Relaxed point defects in KS2Y2P (P-3m1)

Each is one defect in a periodic cell, named by the atoms that it adds and removes. Nearby atoms may have rearranged, and its site needn't be the most stable one. Unless it was free, the lattice is the bulk crystal's, which may come from another functional.

One S vacancy (K12P12S23Y24, net moment 1 μB), relaxed in r2SCAN:
71
Lattice="0 0 10.613 12.1024 6.9873 0 -12.1024 6.9873 0" pbc="T T T"
K -8.054 6.979 -0.001
K -4.028 6.989 0.002
K 0 7.004 -0.001
K 4.028 6.989 0.002
K 8.054 6.979 -0.001
K -6.053 10.475 0.002
K -2.021 10.485 0.002
K 2.021 10.485 0.002
K 6.053 10.475 0.002
S -3.996 2.316 2.175
S 3.996 2.316 2.175
S -6.043 5.818 2.173
S -1.986 5.796 2.175
S 1.986 5.796 2.175
S 6.043 5.818 2.173
S -10.093 5.863 2.175
S 10.093 5.863 2.175
S -4.034 9.316 2.164
S 0 9.326 2.173
S 4.034 9.316 2.164
Y -4.026 4.654 3.657
Y 4.026 4.654 3.657
Y 0 4.76 3.743
Y -9.997 8.101 3.743
Y -6.038 8.149 3.65
Y 6.038 8.149 3.65
Y 9.997 8.101 3.743
Y -2.021 8.165 3.65
Y 2.021 8.165 3.65
Y -4.044 11.635 3.65
Y 4.044 11.635 3.65
Y 0 11.655 3.657
P 0 0.011 5.297
P -6.049 3.493 5.303
P -2.007 3.488 5.297
P 2.007 3.488 5.297
P 6.049 3.493 5.303
P -8.059 6.982 5.32
P -4.032 6.985 5.303
P 0 6.998 5.32
P 4.032 6.985 5.303
P 8.059 6.982 5.32
P -2.016 10.483 5.303
P 2.016 10.483 5.303
Y 0 2.329 6.957
Y -6.041 5.817 6.967
Y -2.023 5.828 6.974
Y 2.023 5.828 6.974
Y 6.041 5.817 6.967
Y -8.061 9.319 6.974
Y -4.034 9.316 6.958
Y 0 9.328 6.967
Y 4.034 9.316 6.958
Y 8.061 9.319 6.974
Y -2.019 12.802 6.974
Y 2.019 12.802 6.974
S -8.065 4.657 8.44
S -4.03 4.656 8.45
S 4.03 4.656 8.45
S 8.065 4.657 8.44
S -6.049 8.15 8.44
S 6.049 8.15 8.44
S -2.017 8.155 8.44
S 2.017 8.155 8.44
S 0 11.65 8.45
S -2.014 1.166 8.455
S 2.014 1.166 8.455
S 0 4.655 8.455
K -2.047 3.511 10.582
K 2.047 3.511 10.582
K 0 13.94 10.582
